Relaxed structures from a DFT study of these cases:
- Al on In's site with added H near the interface of amorphous HfO2 on amorphous In3GaZn2O8
- Al on In's site near the interface of amorphous HfO2 on amorphous In3GaZn2O8

They can include metastable forms and reference structures, such as a clean host or a free molecule. Learned potentials proposed many of the starting structures, and made any amorphous part.

A periodic cell (Ga10HHf40In30O160Zn20, charge +1), relaxed in r2SCAN:
261
Lattice="11 0 0 0 11 0 0 0 26.6804" pbc="T T T"
O 5.264 3.331 -0.001
In 1.75 9.257 0.246
O 4.37 5.827 0.335
O 5.085 10.97 0.483
Ga 0.849 4.104 0.735
O 3.508 8.301 0.733
In 9.626 1.849 0.94
O 10.505 5.393 0.917
Zn 5 1.772 1.095
O 0.482 7.748 1.1
O 7.07 5.392 1.437
Zn 6.968 7.467 1.386
O 7.418 9.679 1.467
O 8.913 7.383 1.618
In 9.616 9.434 1.791
O 0.577 2.612 1.895
O 0.694 10.202 1.868
In 1.865 0.943 1.969
Zn 5.755 4.087 1.95
O 1.958 5.062 1.983
In 4.866 9.523 1.971
In 3.657 6.552 2.113
Zn 7.211 0.444 2.26
O 3.542 2.138 2.436
In 8.92 5.264 2.357
Ga 0.765 6.465 2.422
O 9.223 0.436 2.485
O 6.412 2.272 2.451
O 5.419 7.627 2.733
O 9.133 3.209 2.834
O 3.116 10.408 2.929
Zn 3.099 3.83 3.277
O 4.69 5.011 3.321
O 2.135 7.365 3.331
O 5.769 10.716 3.549
O 10.531 5.952 3.68
In 1.516 9.28 3.708
Zn 4.209 0.848 3.852
In 0.037 3.293 3.939
O 10.286 9.148 3.899
Zn 7.589 2.48 3.95
O 0.688 1.21 4.258
O 7.995 5.592 4.338
In 6.03 6.456 4.405
In 9.878 0.166 4.536
O 1.872 3.909 4.729
In 9.319 7.423 4.667
O 7.358 8.122 4.751
O 7.939 0.755 4.962
In 6.608 9.913 5.313
O 3.457 1.313 5.503
O 7.056 3.223 5.726
O 9.975 3.591 5.696
Ga 8.372 4.512 5.805
O 1.798 9.33 5.78
O 3.614 6.831 5.851
H 4.512 6.415 6.245
In 1.508 1.087 6.254
In 2.416 5.104 6.299
O 5.775 5.785 6.346
O 4.704 9.67 6.331
O 10.591 0.05 6.538
O 9.904 7.923 6.575
Ga 3.26 8.512 6.6
Ga 4.242 0.396 6.911
Zn 5.454 3.665 6.861
In 7.571 1.437 6.988
Zn 0.27 9.196 7.014
O 7.4 10.351 7.197
O 5.522 1.604 7.391
O 8.707 5.317 7.417
O 3.727 4.155 7.533
O 0.892 5.529 7.554
In 10.56 3.928 7.793
O 2.715 0.259 7.904
O 0.842 2.224 7.946
Ga 9.125 7.038 7.942
O 9.036 2.347 8.087
Zn 6.362 6.088 8.145
O 2.788 8.109 8.326
In 10.266 0.586 8.591
O 6.301 4.138 8.744
O 7.516 7.556 8.736
O 0.448 9.776 8.887
Zn 1.417 6.749 9.029
In 6.979 9.657 9.092
O 10.361 7.021 9.307
Zn 5.369 1.317 9.417
Zn 2.11 1.958 9.387
In 4.28 4.484 9.566
In 2.591 9.811 9.566
O 4.951 10.393 9.589
O 7.244 1.259 9.69
O 8.995 10.048 9.735
In 7.945 3.383 9.777
O 9.977 4.25 9.833
O 5.239 6.44 9.834
O 3.965 2.463 9.907
O 2.612 5.663 10.245
Ga 10.457 8.812 10.283
O 10.379 1.219 10.54
O 1.276 8.031 10.732
O 2.279 0.479 10.76
Ga 9.754 5.927 10.815
In 6.963 7.068 11.023
In 3.732 7.202 11.13
O 1.608 2.982 11.193
O 7.957 5.265 11.179
O 6.606 9.096 11.166
In 8.465 0.584 11.255
O 9.118 7.678 11.351
In 10.562 3.042 11.633
O 3.512 9.171 11.592
Ga 5.122 10.142 11.578
O 8.445 2.704 11.788
Zn 0.725 0.404 11.864
In 3.542 1.942 11.953
O 4.027 4.096 12.098
In 1.996 4.804 12.12
O 10.765 9.712 12.092
O 5.415 0.906 12.229
O 10.83 5.25 12.194
O 5.364 6.78 12.559
In 1.312 8.365 12.809
Zn 8.025 4.226 12.93
O 8.022 10.706 13.043
In 9.099 8.818 13.125
O 10.794 1.524 13.177
O 2.565 6.611 13.191
Ga 4.952 5.118 13.28
O 2.591 1.014 13.581
O 5.183 9.87 13.675
O 6.368 4.113 13.809
O 10.682 7.522 13.891
O 1.206 3.947 13.97
Zn 5.85 8.066 14
O 7.698 7.703 14.078
Hf 6.344 0.436 14.229
Zn 3.362 10.386 14.347
O 9.18 4.611 14.429
Hf 10.957 5.61 14.401
Zn 9.771 0.739 14.709
Hf 1.172 2.05 14.71
O 2.223 8.787 14.688
O 4.296 5.314 15.019
O 5.188 1.948 15.104
O 8.068 0.449 15.407
Hf 3.129 7.011 15.362
O 0.477 10.965 15.395
Zn 8.277 6.725 15.577
O 10.422 2.445 15.684
O 4.887 7.996 15.688
Hf 5.806 3.915 15.785
O 1.477 5.937 15.845
O 2.458 2.395 16.238
O 5.843 10.776 16.182
O 9.99 5.971 16.276
O 3.107 10.737 16.3
O 7.473 2.822 16.39
Hf 9.244 3.882 16.45
O 6.942 5.466 16.397
Hf 1.356 9.757 16.68
Hf 4.335 1.218 16.857
O 7.645 7.965 17.054
Hf 5.817 8.955 17.209
Hf 7.793 0.94 17.332
O 2.511 7.846 17.302
O 4.643 3.432 17.362
O 10.806 8.309 17.385
O 0.147 4.135 17.605
Hf 0.65 6.439 17.674
O 9.492 10.705 17.668
Hf 2.032 3.34 17.923
O 8.625 4.664 18.239
O 5.946 1.297 18.322
O 9.246 2.101 18.255
Hf 9.046 8.829 18.34
Hf 7.075 6.041 18.36
O 5.309 7.406 18.436
O 4.496 9.924 18.533
O 7.233 10.052 18.526
O 1.297 10.685 18.488
O 3.366 1.896 18.688
O 2.2 5.207 18.732
O 0.902 2.156 19.133
Hf 10.494 0.583 19.237
Hf 5.24 3.018 19.446
Hf 10.063 3.694 19.439
O 5.98 4.838 19.365
Hf 3.6 8.165 19.353
O 10.69 5.888 19.518
O 8.357 7.206 19.492
O 1.487 7.733 19.743
O 10.011 9.501 20.015
Hf 5.918 10.729 20.043
Hf 2.514 0.687 20.099
O 6.837 2.462 20.505
O 4.534 1.066 20.737
O 9.836 1.956 20.712
Hf 1.541 5.795 20.651
O 3.63 6.62 20.68
O 2.737 9.717 20.735
O 8.744 4.521 20.756
O 5.117 9.068 20.918
O 0.652 0.2 21.015
O 0.505 4.005 21.047
Hf 9.314 6.371 21.139
O 4.293 3.711 21.154
Hf 0.719 9.09 21.193
O 7.36 10.709 21.385
O 2.318 1.939 21.732
O 0.119 6.989 21.899
Hf 7.497 3.505 21.986
Hf 0.33 2.161 22.08
O 8.042 7.645 22.076
Hf 4.412 5.508 22.219
O 6.429 5.233 22.373
O 2.278 5.632 22.55
Hf 3.927 9.14 22.573
Hf 8.245 9.557 22.638
Hf 4.168 2.171 22.657
O 1.985 8.561 22.817
O 10.258 9.419 22.802
O 4.2 0.041 23.111
O 8.871 5.413 23.106
O 6.215 2.382 23.266
O 8.936 2.636 23.257
O 4.844 7.388 23.281
O 0.643 0.689 23.736
O 4.083 4.071 23.655
O 0.467 3.268 23.817
Hf 7.264 6.633 23.775
Hf 1.372 6.873 23.825
O 7.303 8.694 24.242
O 8.65 10.939 24.243
Hf 9.76 4.216 24.522
O 3.268 1.863 24.589
Hf 7.576 1.716 24.651
Hf 10.539 10.267 24.691
O 6.15 0.232 24.915
O 10.945 5.924 24.915
O 3.73 9.202 24.852
O 5.775 5.808 24.996
O 2.832 6.302 25.058
Hf 4.139 0.116 25.238
O 0.601 8.515 25.239
Hf 1.203 1.916 25.273
O 8.062 3.526 25.477
O 8.399 6.319 25.514
Hf 3.888 4.375 25.622
Hf 4.512 7.413 25.588
Hf 7.304 9.921 26.054
O 10.866 0.594 26.204
O 10.615 3.143 26.194
O 9.313 9.173 26.226
O 2.189 3.548 26.277
Zn 6.955 4.881 26.257
Hf 10.065 7.137 26.366
O 2.408 0.327 26.508
O 6.083 8.309 26.518
O 7.953 0.979 26.621

A periodic cell (Ga10HHf40In30O160Zn20, net moment 1 μB), relaxed in r2SCAN:
261
Lattice="11 0 0 0 11 0 0 0 26.6804" pbc="T T T"
O 4.362 5.817 0.323
In 1.749 9.254 0.25
O 5.088 10.954 0.466
Ga 0.839 4.102 0.731
O 3.511 8.294 0.719
In 9.612 1.849 0.941
O 10.484 5.379 0.889
Zn 5 1.758 1.093
O 0.493 7.723 1.081
O 7.063 5.385 1.425
Zn 6.964 7.463 1.382
O 7.412 9.677 1.458
O 8.912 7.379 1.589
In 9.614 9.425 1.793
O 0.562 2.609 1.879
O 0.692 10.185 1.862
In 1.844 0.939 2
Zn 5.764 4.071 1.96
O 1.952 5.057 1.977
In 4.857 9.52 1.974
In 3.661 6.54 2.109
Zn 7.215 0.421 2.307
In 8.915 5.263 2.349
O 3.537 2.132 2.424
O 6.405 2.254 2.45
Ga 0.772 6.465 2.426
O 9.223 0.426 2.477
O 5.421 7.62 2.72
O 9.121 3.204 2.817
O 3.113 10.404 2.929
Zn 3.096 3.821 3.282
O 4.687 5.001 3.315
O 2.144 7.362 3.327
O 5.764 10.699 3.555
O 10.531 5.94 3.669
In 1.521 9.274 3.73
Zn 4.218 0.853 3.844
Zn 7.59 2.486 3.948
In 0.024 3.3 3.936
O 10.29 9.135 3.897
O 0.695 1.208 4.239
O 7.992 5.584 4.329
In 6.027 6.452 4.407
In 9.883 0.157 4.537
O 1.869 3.89 4.737
In 9.323 7.416 4.68
O 7.357 8.11 4.757
O 7.938 0.753 4.952
In 6.614 9.903 5.328
O 3.465 1.318 5.495
O 7.051 3.224 5.725
O 9.97 3.6 5.703
Ga 8.364 4.518 5.808
O 1.813 9.301 5.801
O 3.624 6.822 5.866
In 1.511 1.136 6.247
In 2.411 5.099 6.299
H 4.52 6.4 6.256
O 5.782 5.77 6.352
O 4.713 9.666 6.358
O 10.611 0.065 6.54
O 9.904 7.939 6.587
Ga 3.276 8.498 6.625
Ga 4.243 0.399 6.903
Zn 5.447 3.663 6.858
In 7.577 1.442 6.974
Zn 0.278 9.209 7.016
O 7.42 10.355 7.208
O 5.526 1.603 7.399
O 8.696 5.33 7.422
O 3.717 4.14 7.537
O 0.89 5.541 7.558
In 10.553 3.94 7.797
O 2.718 0.287 7.907
Ga 9.125 7.051 7.949
O 0.839 2.241 7.958
O 9.029 2.351 8.1
Zn 6.381 6.084 8.143
O 2.819 8.106 8.365
In 10.267 0.59 8.591
O 6.3 4.136 8.751
O 7.517 7.564 8.752
O 0.459 9.779 8.899
Zn 1.416 6.753 9.03
In 6.983 9.671 9.102
O 10.36 7.026 9.317
Zn 5.367 1.32 9.411
Zn 2.119 1.97 9.386
In 4.282 4.487 9.558
In 2.601 9.837 9.559
O 4.939 10.397 9.61
O 7.238 1.247 9.713
O 9.004 10.047 9.75
In 7.942 3.376 9.783
O 9.975 4.256 9.843
O 5.244 6.443 9.828
O 3.971 2.469 9.923
O 2.615 5.662 10.25
Ga 10.465 8.813 10.289
O 10.382 1.223 10.544
O 1.279 8.018 10.747
O 2.284 0.49 10.77
Ga 9.753 5.931 10.822
In 6.963 7.074 11.02
In 3.728 7.229 11.083
O 1.61 2.99 11.204
O 7.955 5.271 11.19
O 6.604 9.104 11.179
In 8.473 0.583 11.264
O 9.12 7.681 11.361
In 10.563 3.047 11.631
O 3.503 9.179 11.62
Ga 5.118 10.149 11.587
O 8.448 2.706 11.8
Zn 0.725 0.406 11.862
In 3.543 1.948 11.962
O 4.021 4.095 12.119
In 1.999 4.814 12.125
O 10.772 9.714 12.102
O 10.832 5.258 12.205
O 5.415 0.91 12.25
O 5.343 6.79 12.552
In 1.32 8.37 12.816
Zn 8.03 4.234 12.933
In 9.101 8.818 13.131
O 8.031 10.71 13.057
O 10.796 1.525 13.18
O 2.538 6.604 13.233
Ga 4.952 5.129 13.28
O 2.594 1.018 13.593
O 5.185 9.872 13.687
O 6.372 4.129 13.813
O 10.683 7.533 13.907
O 1.207 3.949 13.98
Zn 5.844 8.064 13.994
O 7.694 7.703 14.08
Hf 6.345 0.438 14.229
Zn 3.363 10.387 14.35
O 9.185 4.622 14.434
Hf 10.968 5.619 14.404
Zn 9.768 0.737 14.704
Hf 1.17 2.054 14.709
O 2.222 8.794 14.705
O 4.3 5.316 15.025
O 5.193 1.955 15.107
O 8.068 0.455 15.414
Hf 3.126 7.006 15.362
O 0.472 10.966 15.398
Zn 8.281 6.725 15.573
O 10.418 2.443 15.687
O 4.886 7.996 15.687
Hf 5.807 3.919 15.785
O 1.481 5.932 15.862
O 2.458 2.398 16.239
O 5.842 10.78 16.186
O 9.995 5.977 16.282
O 3.107 10.743 16.304
O 7.475 2.828 16.392
Hf 9.248 3.886 16.447
O 6.943 5.471 16.397
Hf 1.358 9.758 16.676
Hf 4.336 1.224 16.857
O 7.646 7.967 17.052
Hf 5.817 8.957 17.205
Hf 7.793 0.945 17.335
O 2.513 7.848 17.31
O 4.641 3.437 17.362
O 10.806 8.314 17.385
O 0.147 4.133 17.606
Hf 0.651 6.444 17.681
O 9.491 10.708 17.668
Hf 2.033 3.342 17.922
O 8.626 4.666 18.235
O 5.946 1.3 18.322
O 9.246 2.102 18.257
Hf 9.045 8.832 18.337
Hf 7.078 6.043 18.358
O 5.311 7.408 18.435
O 4.496 9.924 18.531
O 7.233 10.053 18.524
O 1.298 10.685 18.488
O 3.366 1.898 18.687
O 2.201 5.207 18.734
O 0.904 2.155 19.13
Hf 10.496 0.583 19.236
Hf 3.597 8.164 19.348
Hf 5.24 3.022 19.447
Hf 10.064 3.693 19.438
O 5.978 4.843 19.359
O 10.689 5.886 19.517
O 8.36 7.207 19.488
O 1.482 7.731 19.739
O 10.009 9.503 20.013
Hf 5.917 10.728 20.041
Hf 2.515 0.687 20.098
O 6.839 2.472 20.501
O 4.535 1.067 20.733
O 9.839 1.954 20.709
O 8.74 4.52 20.746
Hf 1.54 5.793 20.652
O 3.629 6.622 20.677
O 2.737 9.716 20.728
O 5.12 9.07 20.917
O 0.653 0.198 21.013
O 0.504 4.004 21.043
O 4.287 3.714 21.148
Hf 9.314 6.367 21.14
Hf 0.719 9.089 21.191
O 7.364 10.711 21.376
O 2.316 1.94 21.727
O 0.118 6.988 21.894
Hf 7.499 3.511 21.988
Hf 0.329 2.158 22.084
O 8.043 7.643 22.069
Hf 4.41 5.511 22.22
O 6.426 5.234 22.365
O 2.276 5.633 22.545
Hf 3.927 9.139 22.572
Hf 8.249 9.557 22.63
Hf 4.167 2.172 22.656
O 1.985 8.559 22.808
O 10.261 9.415 22.794
O 4.189 0.042 23.103
O 8.864 5.404 23.092
O 8.941 2.633 23.247
O 6.213 2.382 23.253
O 4.847 7.385 23.271
O 4.081 4.071 23.647
O 0.641 0.689 23.732
O 0.47 3.268 23.81
Hf 7.26 6.636 23.773
Hf 1.37 6.875 23.826
O 7.303 8.697 24.227
O 8.653 10.94 24.223
Hf 9.761 4.213 24.519
Hf 7.576 1.709 24.641
O 3.271 1.867 24.584
Hf 10.536 10.262 24.692
O 3.738 9.197 24.837
O 6.147 0.229 24.897
O 10.94 5.923 24.899
O 5.771 5.802 24.986
O 2.831 6.301 25.045
Hf 4.134 0.113 25.234
O 0.603 8.513 25.23
Hf 1.2 1.907 25.279
O 8.053 3.526 25.455
O 8.397 6.314 25.496
Hf 3.886 4.362 25.619
Hf 4.51 7.408 25.588
Hf 7.297 9.924 26.052
O 10.861 0.584 26.198
O 10.607 3.129 26.177
O 9.307 9.17 26.209
O 2.178 3.552 26.265
Zn 6.947 4.872 26.251
Hf 10.06 7.134 26.36
O 2.405 0.324 26.494
O 6.093 8.294 26.497
O 7.954 0.976 26.596
O 5.262 3.315 26.664

A periodic cell (Ga10HHf40In30O160Zn20, net moment 1 μB), relaxed in r2SCAN:
261
Lattice="11 0 0 0 11 0 0 0 26.6804" pbc="T T T"
O 4.317 5.745 0.323
In 1.696 9.265 0.255
O 5.044 0.022 0.495
Ga 0.81 4.099 0.732
O 3.445 8.272 0.712
In 9.591 1.857 0.93
O 10.467 5.401 0.881
Zn 5.038 1.892 1.073
O 0.375 7.793 1.125
O 6.963 5.309 1.412
Zn 6.867 7.397 1.426
O 7.371 9.673 1.472
O 8.818 7.351 1.6
In 9.575 9.398 1.78
O 0.546 2.632 1.897
In 4.838 9.524 1.95
O 0.659 10.234 1.877
In 1.846 0.981 1.974
O 1.909 5.072 1.969
In 3.622 6.521 2.101
Zn 7.181 0.433 2.287
In 8.845 5.248 2.31
O 9.194 0.417 2.432
O 3.541 2.183 2.407
Ga 0.701 6.466 2.408
O 6.389 2.298 2.489
Zn 5.887 4.148 2.474
O 5.343 7.622 2.748
O 9.11 3.196 2.751
O 3.098 10.436 2.907
Zn 2.994 3.815 3.293
O 2.08 7.353 3.304
O 4.556 5.048 3.483
O 5.742 10.727 3.537
O 10.468 5.896 3.641
In 1.502 9.274 3.659
Zn 4.208 0.885 3.82
O 10.224 9.112 3.903
Zn 7.696 2.479 3.953
In 10.967 3.426 3.979
O 0.68 1.299 4.239
O 7.832 5.604 4.221
In 9.906 0.193 4.441
In 9.145 7.369 4.576
In 5.705 6.599 4.676
O 1.833 3.965 4.793
O 7.211 8.108 4.843
O 7.96 0.716 4.901
In 6.601 9.959 5.317
O 3.483 1.374 5.494
O 9.763 3.68 5.644
O 7.014 3.123 5.677
O 3.783 6.965 5.725
O 1.785 9.41 5.73
Ga 8.059 4.672 5.865
In 1.524 1.128 6.204
In 2.593 5.273 6.22
O 6.291 5.543 6.383
O 4.709 9.74 6.36
O 10.574 0.097 6.491
O 9.801 7.818 6.49
Ga 3.275 8.544 6.51
Zn 0.06 9.193 6.644
Ga 4.26 0.465 6.902
In 7.634 1.447 6.91
Zn 5.481 3.617 6.887
O 7.482 10.366 7.188
O 5.581 1.595 7.438
O 3.806 4.254 7.527
O 8.768 5.26 7.509
O 1.004 5.533 7.49
In 10.573 3.972 7.654
O 2.754 0.3 7.939
O 0.844 2.226 7.915
Ga 9.137 6.999 7.955
O 9.057 2.341 8.079
Zn 6.338 6.081 8.193
O 2.69 8.242 8.268
In 10.296 0.613 8.533
H 1.26 9.078 8.471
O 0.404 9.552 8.647
O 6.316 4.08 8.84
O 7.549 7.561 8.778
Zn 1.461 6.685 9.008
In 7.119 9.706 9.099
Zn 2.147 1.929 9.344
O 10.413 6.977 9.302
Zn 5.498 1.373 9.442
In 4.3 4.464 9.58
In 3.005 9.876 9.602
O 5.091 10.415 9.646
O 7.351 1.13 9.725
In 8.028 3.359 9.748
O 9.159 10.019 9.72
O 10.068 4.215 9.809
O 5.253 6.461 9.84
O 4.008 2.426 9.899
O 2.637 5.662 10.263
Ga 10.504 8.733 10.289
O 10.498 1.171 10.496
O 2.329 0.442 10.746
O 1.334 8.084 10.721
Ga 9.803 5.87 10.796
In 7.019 7.059 10.994
O 1.687 2.953 11.19
O 8.007 5.243 11.178
In 3.762 7.168 11.198
O 6.773 9.113 11.202
In 8.607 0.547 11.285
O 9.189 7.634 11.356
In 10.636 3.013 11.575
O 3.671 9.161 11.598
Ga 5.29 10.13 11.65
O 8.526 2.676 11.758
Zn 0.799 0.353 11.869
In 3.586 1.913 11.941
O 4.077 4.085 12.086
In 2.039 4.771 12.137
O 10.78 9.697 12.105
O 10.882 5.225 12.194
O 5.479 0.916 12.271
O 5.434 6.758 12.565
In 1.307 8.339 12.811
Zn 8.061 4.179 12.909
O 10.826 1.497 13.142
In 9.113 8.787 13.119
O 8.114 10.724 13.092
O 2.607 6.606 13.17
Ga 5.018 5.091 13.271
O 2.614 0.978 13.564
O 5.258 9.858 13.697
O 6.411 4.068 13.819
O 10.7 7.486 13.894
O 1.238 3.915 13.975
Zn 5.884 8.032 14.027
O 7.73 7.683 14.096
Hf 6.375 0.458 14.263
Zn 3.401 10.359 14.336
O 9.197 4.573 14.425
Hf 10.968 5.57 14.392
Zn 9.77 0.699 14.662
Hf 1.179 2.01 14.699
O 2.25 8.768 14.665
O 4.316 5.304 14.994
O 5.183 1.942 15.117
O 8.079 0.472 15.431
Hf 3.139 6.997 15.357
O 0.474 10.929 15.372
Zn 8.294 6.71 15.597
O 10.431 2.413 15.663
O 4.89 7.988 15.69
Hf 5.803 3.909 15.796
O 1.488 5.918 15.833
O 2.451 2.367 16.235
O 5.851 10.776 16.194
O 9.999 5.948 16.265
O 3.111 10.716 16.282
O 7.466 2.824 16.402
Hf 9.257 3.851 16.442
O 6.917 5.478 16.392
Hf 1.359 9.74 16.677
Hf 4.324 1.205 16.865
O 7.639 7.962 17.054
Hf 5.812 8.951 17.22
O 2.499 7.84 17.283
Hf 7.783 0.938 17.351
O 4.622 3.429 17.358
O 10.795 8.3 17.373
O 0.142 4.117 17.592
Hf 0.644 6.427 17.662
O 9.476 10.703 17.671
Hf 2.027 3.329 17.915
O 9.245 2.105 18.241
O 8.621 4.668 18.213
O 5.931 1.292 18.326
Hf 9.041 8.824 18.34
Hf 7.071 6.036 18.359
O 5.302 7.409 18.442
O 4.482 9.927 18.527
O 7.22 10.045 18.534
O 1.287 10.683 18.469
O 3.354 1.884 18.681
O 2.183 5.201 18.717
O 0.896 2.15 19.126
Hf 10.486 0.582 19.232
O 5.969 4.832 19.349
Hf 10.049 3.7 19.437
Hf 3.591 8.169 19.373
Hf 5.225 3.016 19.451
O 10.673 5.888 19.5
O 8.34 7.209 19.495
O 1.477 7.737 19.736
O 10.005 9.502 20
Hf 5.894 10.724 20.049
Hf 2.494 0.685 20.098
O 6.822 2.458 20.5
Hf 1.518 5.796 20.641
O 4.51 1.06 20.733
O 9.818 1.959 20.701
O 8.707 4.52 20.729
O 3.613 6.601 20.657
O 2.711 9.719 20.735
O 5.08 9.062 20.917
O 0.629 0.195 21.006
O 0.479 4.011 21.035
O 4.262 3.71 21.132
Hf 9.283 6.366 21.148
Hf 0.692 9.088 21.196
O 7.331 10.691 21.388
O 2.284 1.942 21.714
O 0.091 6.997 21.879
Hf 7.478 3.503 21.994
Hf 0.302 2.157 22.084
O 8.015 7.63 22.09
Hf 4.383 5.512 22.216
O 6.395 5.22 22.376
O 2.245 5.655 22.534
Hf 3.894 9.148 22.595
Hf 4.134 2.169 22.651
Hf 8.195 9.544 22.663
O 1.95 8.578 22.823
O 10.21 9.412 22.793
O 4.168 0.049 23.107
O 8.837 5.383 23.08
O 6.172 2.378 23.241
O 8.887 2.625 23.267
O 4.792 7.379 23.272
O 4.016 4.07 23.616
O 0.585 0.686 23.718
O 0.426 3.268 23.805
Hf 7.235 6.608 23.803
Hf 1.332 6.882 23.826
O 8.601 10.937 24.241
O 7.25 8.669 24.256
Hf 9.712 4.215 24.533
O 3.196 1.857 24.551
Hf 7.504 1.716 24.669
Hf 10.486 10.263 24.69
O 3.732 9.211 24.85
O 6.112 0.2 24.901
O 10.907 5.924 24.894
O 5.735 5.799 24.993
O 2.781 6.314 25.046
O 0.558 8.513 25.236
Hf 4.104 0.135 25.254
Hf 1.157 1.905 25.266
O 8.029 3.525 25.479
O 8.377 6.293 25.489
Hf 3.842 4.319 25.589
Hf 4.465 7.389 25.591
Hf 7.25 9.909 26.074
O 10.818 0.583 26.191
O 10.582 3.135 26.179
O 9.258 9.162 26.213
O 5.277 3.142 26.32
O 2.149 3.521 26.277
Zn 6.732 4.684 26.296
Hf 10.006 7.122 26.347
O 2.358 0.326 26.491
O 6.023 8.294 26.546
O 7.901 0.976 26.619
